Relaxed structures from a DFT study of these cases:
- Fe on Ga's site with added H near the interface of amorphous Al2O3 on amorphous InGaZnO4
- Fe on Ga's site near the interface of amorphous Al2O3 on amorphous InGaZnO4

They can include metastable forms and reference structures, such as a clean host or a free molecule. Learned potentials proposed many of the starting structures, and made any amorphous part.

A periodic cell (Al52FeGa19HIn20O158Zn20, charge +3, net moment 1 μB), relaxed in r2SCAN:
271
Lattice="11 0 0 0 11 0 0 0 25.6374" pbc="T T T"
Ga 8.269 3.725 0.091
O 7.576 9.463 0.193
O 0.27 9.89 0.21
In 2.603 3.968 0.488
O 5.717 7.189 0.648
Zn 6.834 0.142 0.735
Zn 3.497 0.555 0.669
In 9.411 9.08 1.027
Ga 5.697 5.303 1.072
In 3.6 7.536 1.069
O 1.414 7.72 1.124
O 5.799 3.217 1.153
O 8.994 5.204 1.162
In 0.015 6.133 1.2
O 3.848 5.4 1.325
Zn 0.101 2.87 1.595
O 9.139 3.005 1.61
O 3.331 9.838 1.609
O 0.266 0.953 1.679
O 3.003 2.202 1.656
Zn 1.455 9.642 1.809
O 0.949 4.462 2.205
O 5.774 0.292 2.39
O 8.754 10.597 2.436
O 9.643 7.506 2.503
Ga 5.816 2.135 2.571
O 6.399 5.556 2.856
Zn 8.43 5.839 3.027
Ga 10.33 0.271 3.094
O 4.301 7.717 3.085
Ga 2.85 2.04 3.468
O 0.388 9.721 3.47
In 4.245 9.898 3.51
Zn 8.904 2.898 3.564
O 7.226 2.082 3.746
O 1.047 6.7 3.674
O 4.613 2.694 3.897
Ga 10.738 7.966 3.94
Zn 4.978 4.718 3.955
Ga 1.342 4.869 4.002
In 7.351 10.931 4.117
O 2.9 0.388 4.225
Zn 2.864 7.121 4.234
O 9.396 4.578 4.282
In 6.018 7.342 4.293
O 1.642 3.019 4.405
O 10.122 1.483 4.465
O 6.001 9.407 4.502
O 3.211 5.2 4.599
O 7.925 6.884 4.961
Zn 1.561 10.19 5.031
O 2.913 8.829 5.11
O 8.777 10.098 5.438
Ga 5.689 2.471 5.527
O 6.178 4.264 5.52
Zn 0.161 2.968 5.7
O 10.65 8.129 5.738
O 6.598 0.961 5.924
O 0.867 4.947 5.943
In 8.31 4.991 5.982
O 5.044 6.834 6.125
In 9.754 0.58 6.47
In 2.8 4.119 6.454
In 8.665 8.255 6.51
O 4.151 2.412 6.644
O 0.82 10.787 6.732
Zn 0.276 6.575 6.758
In 3.838 8.3 6.903
O 9.731 2.664 7.031
Zn 2.75 0.963 7.055
O 1.526 2.571 7.229
Zn 5.67 5.378 7.305
O 4.148 10.407 7.274
O 9.377 6.34 7.397
O 1.711 7.734 7.641
In 6.357 10.848 7.62
O 7.033 8.839 7.676
O 7.428 4.413 7.788
Ga 0.81 9.363 7.927
O 8.429 0.441 8.132
O 4.025 4.555 8.155
In 8.068 2.558 8.543
Ga 4.398 2.696 8.627
O 10.112 9.111 8.645
O 6.055 1.863 8.706
In 0.201 3.075 8.791
Zn 8.505 5.527 9.026
O 4.175 8.315 9.02
O 3.341 1.144 9.1
O 5.965 6.116 9.207
Ga 3.887 10.223 9.169
O 1.964 9.798 9.392
O 10.959 1.147 9.548
In 6.319 8.14 9.487
Zn 2.207 7.684 9.613
O 9.414 3.835 9.683
O 5.723 10.305 9.781
O 1.608 4.005 10.025
In 9.379 10.94 9.981
Zn 1.681 0.608 10.1
Ga 4.62 5.285 10.124
Ga 9.945 7.955 10.13
O 8.278 7.115 10.21
O 0.447 6.968 10.378
O 4.451 3.448 10.454
Zn 6.124 1.144 10.575
O 8.054 1.483 10.582
O 3.242 6.498 10.755
Ga 2.778 3.166 11.257
O 9.738 9.39 11.322
In 0.865 5.3 11.563
O 2.181 1.504 11.703
In 9.127 2.793 11.776
Fe 4.309 7.481 11.837
O 5.379 5.942 11.919
O 3.405 9.214 11.859
Zn 7.587 6.318 11.966
O 5.229 1.133 12.249
O 5.805 8.405 12.158
O 10.911 3.591 12.313
O 8.114 4.561 12.392
Zn 4.965 10.277 12.547
O 2.731 4.467 12.569
O 10.109 0.984 12.755
Ga 0.912 1.288 13.01
Ga 9.774 9.011 13.13
H 2.834 6.272 13.169
O 8.309 7.774 13.213
Ga 2.179 9.153 13.245
Zn 4.447 4.767 13.339
O 3.259 7.149 13.31
O 0.524 8.275 13.405
O 0.375 5.655 13.607
Ga 5.977 1.963 13.673
O 7.823 2.166 13.711
Ga 6.747 8.417 13.91
O 1.589 10.786 13.864
O 5.9 3.78 13.977
Al 0.046 3.991 14.121
Al 7.76 4.066 14.052
O 6.283 10.177 14.114
O 0.986 2.499 14.33
Al 0.554 6.992 14.665
O 9.507 9.919 14.676
In 9.331 1.043 14.8
O 9.408 3.772 14.866
O 3.134 9.138 14.928
O 7.455 5.598 15.012
O 4.15 5.684 15.291
O 5.692 7.599 15.257
O 5.346 1.435 15.365
Al 3.695 7.487 15.398
O 2.01 6.742 15.57
Al 2.03 10.414 15.608
O 10.207 7.239 15.729
Al 6.204 10.926 15.716
O 3.096 3.389 15.793
Al 5.834 5.681 15.836
O 0.688 4.275 16.006
Al 2.468 5.028 16.036
Al 1.429 2.505 16.063
Al 8.621 6.487 16.076
O 7.843 0.305 16.243
Al 9.842 8.987 16.205
O 2.285 0.986 16.269
O 8.137 8.25 16.298
O 0.556 9.63 16.299
Al 4.611 2.747 16.39
O 10.547 1.863 16.472
Al 9.784 3.541 16.68
O 5.758 4.091 16.752
O 5.522 9.732 16.805
Al 6.512 8.211 16.963
O 8.905 5.118 17.192
O 8.067 2.786 17.266
O 3.929 7.658 17.289
O 6.649 6.386 17.369
Al 7.271 4.297 17.643
O 2.77 10.141 17.615
Al 7.901 1.135 17.799
O 2.511 5.224 17.803
O 4.312 1.926 17.904
Al 4.212 9.295 17.888
O 1.56 2.575 18.022
Al 1.032 9.582 18.011
Al 2.658 1.045 18.111
Al 2.727 6.858 18.362
O 10.145 9.089 18.369
O 10.334 3.499 18.48
O 1.371 7.95 18.525
Al 10.902 1.77 18.61
Al 1.168 4.293 18.622
O 6.481 0.509 18.654
O 9.34 0.792 18.747
O 6.751 8.491 18.727
O 0.901 0.185 18.782
O 0.127 5.732 18.854
Al 9.468 5.032 19.207
Al 7.214 6.771 19.158
Al 10.705 7.42 19.217
O 7.462 4.751 19.338
O 8.957 6.834 19.296
Al 5.112 1.497 19.453
Al 9.482 10.257 19.597
O 4.566 9.337 19.651
Al 6.394 9.962 19.812
O 3.375 0.847 19.853
O 3.469 6.727 19.951
O 1.893 4.232 20.317
O 0.468 1.891 20.412
O 5.964 2.822 20.409
O 5.959 6.398 20.365
O 8.017 10.147 20.502
Al 0.977 0.174 20.684
Al 6.146 4.635 20.784
Al 4.854 7.758 20.765
O 2.075 9.743 20.82
O 5.61 0.363 20.913
O 9.771 4.677 20.929
O 0.132 7.47 20.937
O 10.471 10.292 21.011
Al 3.752 10.446 20.959
Al 2.954 5.457 21.064
Al 1.293 2.99 21.452
O 6.204 8.795 21.477
O 4.382 4.56 21.645
Al 6.573 1.723 21.746
Al 1.668 8.154 21.745
Al 0.062 5.78 21.783
O 3.617 8.262 21.999
O 1.832 6.281 22.141
Al 7.624 9.582 22.128
O 8.236 2.298 22.242
O 7.185 4.822 22.289
Al 8.874 4.148 22.386
O 0.983 0.43 22.505
O 2.684 2.424 22.468
O 0.463 3.983 22.616
Al 10.619 10.184 22.819
O 3.867 10.927 22.758
Al 4.128 3.335 22.901
O 9.818 5.98 23.037
O 9.082 9.043 22.964
O 7.099 0.096 23.089
O 5.59 2.333 23.12
Al 2.445 0.833 23.29
O 0.768 8.814 23.255
O 5.048 6.472 23.578
Al 4.151 7.931 23.625
Al 6.586 5.759 23.675
Al 5.359 10.849 23.727
Al 8.456 1.348 23.756
Al 9.304 7.448 23.758
O 9.941 0.435 24.128
O 9.303 3.683 24.158
O 7.604 7.14 24.193
O 5.38 9.14 24.229
Al 0.085 3.935 24.304
O 4.051 3.451 24.668
O 2.844 8.061 24.765
O 2.111 0.529 24.952
Al 5.681 2.615 25.028
Al 1.054 8.374 24.996
O 6.672 4.618 25.08
O 5.193 0.791 25.246
O 7.513 1.945 25.177
O 1.002 5.115 25.233
Al 6.562 8.203 25.167
O 0.507 2.54 25.291
O 10.268 7.619 25.25
Al 0.377 0.72 25.436

A periodic cell (Al52FeGa19HIn20O158Zn20, charge +3, net moment 1 μB), relaxed in r2SCAN:
271
Lattice="11 0 0 0 11 0 0 0 25.6374" pbc="T T T"
Ga 8.274 3.724 0.101
O 7.58 9.465 0.209
O 0.275 9.895 0.226
In 2.61 3.969 0.499
Zn 6.812 0.132 0.735
Zn 3.498 0.556 0.676
O 5.729 7.194 0.665
In 9.417 9.083 1.038
Ga 5.704 5.307 1.081
In 3.611 7.54 1.074
O 1.423 7.722 1.129
O 5.804 3.216 1.162
O 9.004 5.199 1.17
In 0.02 6.137 1.193
O 3.855 5.405 1.332
Zn 0.104 2.874 1.604
O 9.142 3.003 1.625
O 3.337 9.847 1.632
O 0.268 0.958 1.692
O 3.004 2.198 1.668
Zn 1.463 9.639 1.818
O 0.955 4.469 2.203
O 5.781 0.283 2.404
O 9.65 7.499 2.505
O 8.776 10.573 2.48
Ga 5.83 2.127 2.575
O 6.413 5.554 2.865
Zn 8.446 5.827 3.033
Ga 10.351 0.27 3.114
O 4.32 7.725 3.09
Ga 2.86 2.032 3.48
O 0.405 9.716 3.485
In 4.263 9.905 3.529
Zn 8.913 2.886 3.581
O 1.062 6.707 3.679
O 7.237 2.069 3.752
O 4.625 2.689 3.895
Ga 10.739 7.96 3.941
Zn 4.998 4.71 3.972
Ga 1.358 4.874 3.994
In 7.377 10.922 4.145
Zn 2.879 7.122 4.229
O 2.909 0.391 4.273
O 9.399 4.567 4.299
In 6.04 7.337 4.287
O 1.651 3.025 4.402
O 10.136 1.467 4.496
O 6.017 9.4 4.525
O 3.226 5.205 4.594
O 7.944 6.89 4.975
Zn 1.569 10.149 5.048
O 2.946 8.819 5.125
Ga 5.703 2.456 5.521
O 6.196 4.245 5.53
O 8.772 10.108 5.519
Zn 0.142 2.983 5.683
O 10.649 8.136 5.735
O 6.605 0.948 5.929
O 0.87 4.953 5.93
In 8.296 4.99 5.991
O 5.096 6.816 6.139
In 2.797 4.111 6.434
In 9.804 0.572 6.531
O 4.144 2.396 6.609
In 8.67 8.251 6.55
Zn 0.269 6.578 6.728
O 0.884 10.763 6.774
In 3.909 8.296 6.896
Zn 2.745 0.965 6.986
O 9.712 2.673 7.026
O 1.504 2.573 7.202
O 4.209 10.394 7.255
Zn 5.67 5.38 7.366
O 9.387 6.338 7.402
O 1.736 7.729 7.615
In 6.405 10.831 7.627
O 7.423 4.438 7.814
O 7.043 8.818 7.767
Ga 0.866 9.355 7.995
O 4.012 4.541 8.13
O 8.437 0.432 8.164
In 8.071 2.563 8.536
Ga 4.394 2.696 8.576
O 6.057 1.851 8.66
O 10.157 9.105 8.655
In 0.204 3.107 8.783
O 3.333 1.146 9.041
Zn 8.532 5.532 9.041
O 4.164 8.303 9.032
Ga 3.916 10.245 9.119
O 5.935 6.088 9.297
O 10.916 1.136 9.439
Zn 2.241 7.397 9.473
O 2.016 9.804 9.475
In 6.287 8.113 9.575
O 9.413 3.833 9.679
O 5.683 10.32 9.873
Zn 1.642 0.679 9.991
O 1.658 3.906 10.029
In 9.363 10.955 10.033
Ga 10.014 7.949 10.134
Ga 4.615 5.228 10.236
O 8.333 7.121 10.228
O 4.493 3.368 10.427
O 0.462 6.887 10.352
Zn 6.085 1.257 10.556
O 8.032 1.512 10.587
O 3.137 6.336 10.77
H 2.648 9.424 11.018
Ga 2.827 3.027 11.25
O 9.792 9.39 11.325
In 1.07 5.279 11.616
O 2.167 1.379 11.676
In 9.146 2.805 11.77
O 3.228 9.238 11.799
Fe 4.184 7.389 11.932
O 5.234 5.947 11.995
Zn 7.982 6.357 12.036
O 5.186 1.174 12.236
O 5.681 8.425 12.183
O 10.94 3.57 12.292
O 8.119 4.561 12.397
Zn 5.148 10.302 12.393
O 2.723 4.239 12.604
O 10.092 0.954 12.728
Ga 0.906 1.242 13.006
O 8.319 7.861 13.22
Ga 9.806 9.088 13.153
O 3.294 7.278 13.369
O 0.506 8.256 13.424
Ga 2.177 9.087 13.377
Zn 4.29 4.82 13.457
O 0.339 5.629 13.594
Ga 5.928 2.018 13.667
O 7.784 2.181 13.686
Ga 6.689 8.408 13.87
O 1.568 10.754 13.899
O 5.865 3.834 13.966
Al 0.036 3.961 14.098
Al 7.733 4.068 14.055
O 6.318 10.192 14.088
O 0.93 2.441 14.346
Al 0.543 6.951 14.659
O 9.536 9.965 14.707
In 9.317 1.089 14.803
O 9.395 3.725 14.862
O 7.479 5.615 15.008
O 3.153 9.182 15.009
O 4.149 5.699 15.322
O 5.707 7.604 15.263
O 5.328 1.452 15.355
Al 3.699 7.497 15.38
O 2.004 6.757 15.57
O 10.208 7.242 15.732
Al 2.024 10.441 15.651
Al 6.203 10.942 15.686
O 3.087 3.407 15.786
Al 5.849 5.691 15.826
O 0.679 4.276 15.988
Al 2.451 5.045 16.042
Al 1.419 2.514 16.07
Al 8.618 6.507 16.105
O 7.829 0.342 16.233
Al 9.861 8.995 16.213
O 2.297 1.012 16.291
O 8.158 8.274 16.329
O 0.563 9.641 16.336
Al 4.603 2.762 16.393
O 10.548 1.869 16.51
Al 9.785 3.547 16.69
O 5.765 4.102 16.746
O 5.532 9.751 16.794
Al 6.523 8.233 16.961
O 8.912 5.122 17.195
O 8.069 2.797 17.283
O 3.938 7.669 17.291
O 6.673 6.398 17.361
Al 7.273 4.308 17.648
O 2.775 10.165 17.646
Al 7.896 1.142 17.802
O 2.5 5.237 17.808
O 4.316 1.953 17.915
Al 4.221 9.31 17.88
O 1.562 2.594 18.035
Al 1.041 9.592 18.046
Al 2.662 1.069 18.131
Al 2.739 6.87 18.364
O 10.159 9.096 18.403
O 10.336 3.514 18.492
O 1.382 7.957 18.548
Al 10.896 1.781 18.609
Al 1.169 4.303 18.643
O 6.479 0.517 18.664
O 6.74 8.5 18.731
O 0.9 0.202 18.8
O 9.333 0.798 18.755
O 0.129 5.743 18.876
Al 9.469 5.042 19.216
Al 7.216 6.783 19.16
Al 10.708 7.432 19.233
O 7.461 4.764 19.343
O 8.957 6.843 19.3
Al 5.117 1.513 19.462
Al 9.483 10.268 19.61
O 4.566 9.353 19.655
Al 6.392 9.975 19.818
O 3.381 0.871 19.868
O 3.479 6.732 19.955
O 1.902 4.241 20.331
O 0.464 1.907 20.422
O 5.969 2.836 20.42
O 5.965 6.411 20.373
O 8.016 10.148 20.509
Al 0.971 0.192 20.697
Al 6.152 4.648 20.792
Al 4.854 7.771 20.764
O 2.074 9.76 20.832
O 5.615 0.376 20.925
O 9.769 4.689 20.94
O 0.128 7.484 20.955
O 10.467 10.31 21.029
Al 3.752 10.462 20.961
Al 2.96 5.469 21.074
Al 1.297 3 21.462
O 6.2 8.806 21.489
O 4.388 4.573 21.661
Al 6.577 1.736 21.753
Al 0.063 5.79 21.791
Al 1.669 8.166 21.753
O 3.617 8.266 22.004
O 1.833 6.291 22.147
Al 7.625 9.586 22.134
O 8.24 2.305 22.253
O 7.189 4.83 22.3
Al 8.879 4.156 22.397
O 0.982 0.445 22.52
O 2.688 2.433 22.481
O 0.464 3.991 22.624
Al 10.62 10.194 22.831
O 3.868 10.933 22.765
Al 4.132 3.342 22.91
O 9.083 9.05 22.975
O 7.105 0.101 23.099
O 5.593 2.337 23.13
O 9.822 5.984 23.05
Al 2.448 0.84 23.3
O 0.772 8.827 23.266
O 5.053 6.482 23.603
Al 4.156 7.943 23.63
Al 6.59 5.764 23.687
Al 5.363 10.857 23.727
Al 8.458 1.351 23.765
Al 9.308 7.454 23.765
O 9.943 0.439 24.145
O 9.308 3.687 24.17
O 7.611 7.145 24.204
O 5.386 9.15 24.239
Al 0.091 3.938 24.311
O 4.056 3.455 24.679
O 2.853 8.078 24.774
O 2.114 0.531 24.961
Al 5.686 2.619 25.036
Al 1.061 8.384 25.004
O 6.677 4.622 25.093
O 7.515 1.95 25.185
O 1.013 5.118 25.235
Al 6.566 8.206 25.175
O 5.194 0.794 25.252
O 0.511 2.544 25.302
O 10.274 7.626 25.258
Al 0.38 0.724 25.447

A periodic cell (Al52FeGa19HIn20O158Zn20, charge +3, net moment 1 μB), relaxed in r2SCAN:
271
Lattice="11 0 0 0 11 0 0 0 25.6374" pbc="T T T"
Ga 8.286 3.743 0.097
O 7.589 9.482 0.207
O 0.293 9.92 0.228
In 2.615 3.982 0.488
Zn 3.522 0.572 0.683
O 5.739 7.204 0.667
Zn 6.86 0.165 0.758
In 9.428 9.115 1.032
Ga 5.709 5.316 1.076
In 3.619 7.552 1.074
O 1.435 7.747 1.138
O 5.814 3.235 1.16
O 9.008 5.225 1.171
In 0.028 6.166 1.21
O 3.86 5.414 1.33
Zn 0.105 2.899 1.605
O 9.145 3.024 1.619
O 3.34 9.863 1.627
O 0.28 0.985 1.698
O 3.023 2.221 1.665
Zn 1.466 9.664 1.831
O 0.95 4.489 2.209
O 5.777 0.316 2.404
O 8.749 10.645 2.432
O 9.638 7.538 2.506
Ga 5.804 2.159 2.58
O 6.398 5.567 2.866
Zn 8.429 5.872 3.027
Ga 10.326 0.305 3.102
O 4.288 7.738 3.093
Ga 2.843 2.055 3.471
O 0.375 9.749 3.477
In 4.236 9.918 3.533
Zn 8.88 2.926 3.56
O 1.027 6.724 3.677
O 7.205 2.117 3.771
O 4.602 2.72 3.904
Zn 4.962 4.74 3.951
Ga 1.326 4.894 4.001
Ga 10.722 7.994 3.951
In 7.336 10.956 4.12
O 2.887 0.408 4.243
Zn 2.846 7.142 4.232
O 9.382 4.596 4.294
In 6.003 7.361 4.29
O 1.636 3.041 4.401
O 10.108 1.515 4.481
O 5.995 9.424 4.508
O 3.193 5.223 4.59
O 7.915 6.916 4.946
Zn 1.545 10.203 5.044
O 2.891 8.839 5.126
O 8.772 10.122 5.423
Ga 5.677 2.487 5.531
O 6.155 4.289 5.539
Zn 0.122 2.99 5.669
O 10.634 8.15 5.747
O 6.562 0.963 5.924
O 0.836 4.955 5.939
In 8.27 5.028 5.972
O 5.024 6.851 6.114
In 2.778 4.112 6.417
In 9.743 0.588 6.477
In 8.635 8.293 6.508
O 4.135 2.413 6.636
O 0.797 10.785 6.746
Zn 0.24 6.581 6.759
In 3.804 8.289 6.922
Zn 2.744 0.956 7.037
O 9.718 2.674 7.065
O 1.508 2.558 7.184
Zn 5.618 5.383 7.301
O 4.103 10.404 7.28
O 9.327 6.381 7.376
In 6.301 10.866 7.627
O 1.675 7.711 7.678
O 7.014 8.868 7.702
O 7.43 4.41 7.795
Ga 0.796 9.351 7.935
O 8.38 0.483 8.11
O 3.962 4.562 8.127
In 8.06 2.599 8.566
Ga 4.345 2.715 8.625
O 10.055 9.155 8.587
O 6.023 1.917 8.707
In 0.199 3.057 8.728
Zn 8.437 5.595 8.992
O 4.143 8.319 9.024
O 3.291 1.15 9.088
O 5.92 6.111 9.164
Ga 3.832 10.214 9.183
O 1.913 9.78 9.418
In 6.258 8.149 9.505
O 10.918 1.169 9.551
O 9.556 4.056 9.722
Zn 2.159 7.577 9.662
O 5.673 10.347 9.768
In 9.338 10.948 9.915
Zn 1.64 0.595 10.102
O 1.482 4.04 10.074
Ga 4.562 5.322 10.124
Ga 9.834 8.007 10.062
O 8.19 7.151 10.197
O 0.26 6.923 10.285
O 4.344 3.474 10.441
Zn 6.056 1.189 10.547
O 8.032 1.541 10.53
O 3.22 6.463 10.785
Ga 2.671 3.205 11.237
In 0.038 5.114 11.227
O 9.69 9.423 11.275
O 2.129 1.516 11.689
O 5.437 5.983 11.857
Fe 4.301 7.484 11.926
O 3.416 9.232 11.857
In 9.027 2.61 11.953
Zn 7.5 6.315 11.958
O 5.836 8.461 12.126
O 5.255 1.158 12.256
O 10.844 3.411 12.344
O 8.26 4.608 12.405
Zn 4.998 10.289 12.516
O 10.093 0.877 12.828
O 2.887 4.25 12.754
H 2.149 4.865 12.94
Ga 0.905 1.25 13.028
Ga 9.794 9 13.075
O 8.328 7.768 13.188
O 0.564 8.252 13.298
Ga 2.226 9.157 13.256
Zn 4.523 5.023 13.413
O 0.527 5.526 13.396
O 3.531 7.167 13.39
Ga 5.951 2.03 13.678
O 7.83 2.175 13.756
O 5.95 3.847 13.902
Ga 6.75 8.439 13.851
O 1.575 10.763 13.894
Al 0.065 3.954 14.126
Al 7.786 4.117 14.058
O 6.314 10.203 14.113
O 1.013 2.475 14.335
Al 0.641 6.894 14.46
O 9.529 9.87 14.646
In 9.352 0.985 14.867
O 9.429 3.819 14.876
O 7.481 5.615 15.037
O 3.145 9.159 14.954
Al 3.743 7.497 15.338
O 5.785 7.628 15.279
O 5.371 1.473 15.373
O 4.217 5.694 15.365
O 2.047 6.712 15.457
O 10.278 7.168 15.529
Al 2.039 10.407 15.643
Al 6.215 10.945 15.709
O 3.123 3.4 15.818
Al 5.886 5.728 15.909
O 0.718 4.29 15.96
Al 2.503 5.046 16.036
Al 8.724 6.45 16.026
Al 1.465 2.516 16.068
Al 9.934 8.898 16.087
O 7.856 0.303 16.26
O 2.296 0.987 16.286
O 0.562 9.616 16.341
Al 4.638 2.769 16.421
O 8.28 8.185 16.382
O 10.565 1.875 16.471
Al 9.802 3.545 16.694
O 5.808 4.096 16.766
O 5.576 9.741 16.816
Al 6.615 8.237 16.973
O 8.941 5.132 17.203
O 8.104 2.789 17.276
O 3.936 7.666 17.264
O 6.655 6.409 17.427
O 2.789 10.141 17.629
Al 7.312 4.302 17.668
Al 7.93 1.138 17.819
O 2.515 5.245 17.799
O 4.33 1.933 17.922
Al 4.242 9.292 17.872
O 1.58 2.593 18.027
Al 2.674 1.045 18.128
Al 1.042 9.576 18.065
Al 2.773 6.87 18.367
O 10.361 3.511 18.49
O 10.226 9.085 18.506
Al 10.932 1.784 18.638
Al 1.197 4.309 18.646
O 1.415 7.942 18.556
O 6.508 0.528 18.673
O 6.821 8.525 18.743
O 0.94 0.207 18.802
O 9.374 0.797 18.761
O 0.152 5.739 18.896
Al 9.498 5.04 19.248
Al 7.256 6.798 19.177
Al 10.738 7.433 19.273
O 7.506 4.741 19.363
O 8.99 6.83 19.354
Al 5.13 1.505 19.471
O 4.601 9.339 19.646
Al 9.512 10.271 19.641
Al 6.426 9.979 19.824
O 3.397 0.85 19.872
O 3.522 6.728 19.954
O 1.939 4.243 20.33
O 0.499 1.914 20.432
O 5.984 2.829 20.426
O 6.005 6.412 20.382
O 8.039 10.188 20.535
Al 1.007 0.196 20.709
Al 6.181 4.645 20.793
Al 4.891 7.768 20.768
O 2.092 9.754 20.837
O 5.629 0.368 20.929
O 9.81 4.672 20.966
O 0.159 7.476 20.99
Al 3.778 10.442 20.971
Al 2.995 5.473 21.076
O 10.493 10.338 21.056
Al 1.335 3.007 21.47
O 6.236 8.806 21.488
O 4.422 4.578 21.661
Al 6.595 1.727 21.759
Al 0.103 5.785 21.821
Al 1.694 8.169 21.769
O 3.652 8.286 22.001
Al 7.65 9.597 22.148
O 1.881 6.298 22.159
O 8.257 2.306 22.254
O 7.213 4.833 22.305
Al 8.889 4.142 22.399
O 1.018 0.456 22.531
O 2.727 2.435 22.476
O 0.525 4.008 22.64
Al 10.649 10.212 22.848
O 3.894 10.933 22.775
Al 4.162 3.351 22.911
O 9.108 9.062 22.988
O 7.122 0.11 23.11
O 5.618 2.343 23.135
O 9.862 5.987 23.078
Al 2.483 0.851 23.308
O 0.798 8.841 23.278
O 5.073 6.49 23.597
Al 4.176 7.95 23.631
Al 6.611 5.776 23.684
Al 5.384 10.861 23.744
Al 8.478 1.363 23.773
Al 9.333 7.463 23.773
O 9.967 0.461 24.153
O 9.329 3.683 24.167
O 7.631 7.155 24.207
O 5.404 9.153 24.242
Al 0.108 3.967 24.317
O 4.075 3.468 24.677
O 2.869 8.082 24.774
O 2.138 0.556 24.969
Al 5.701 2.626 25.039
Al 1.079 8.401 25.014
O 6.694 4.636 25.09
O 7.533 1.962 25.192
O 1.021 5.149 25.247
Al 6.583 8.215 25.181
O 5.215 0.804 25.262
O 0.54 2.574 25.308
O 10.291 7.648 25.268
Al 0.405 0.75 25.452
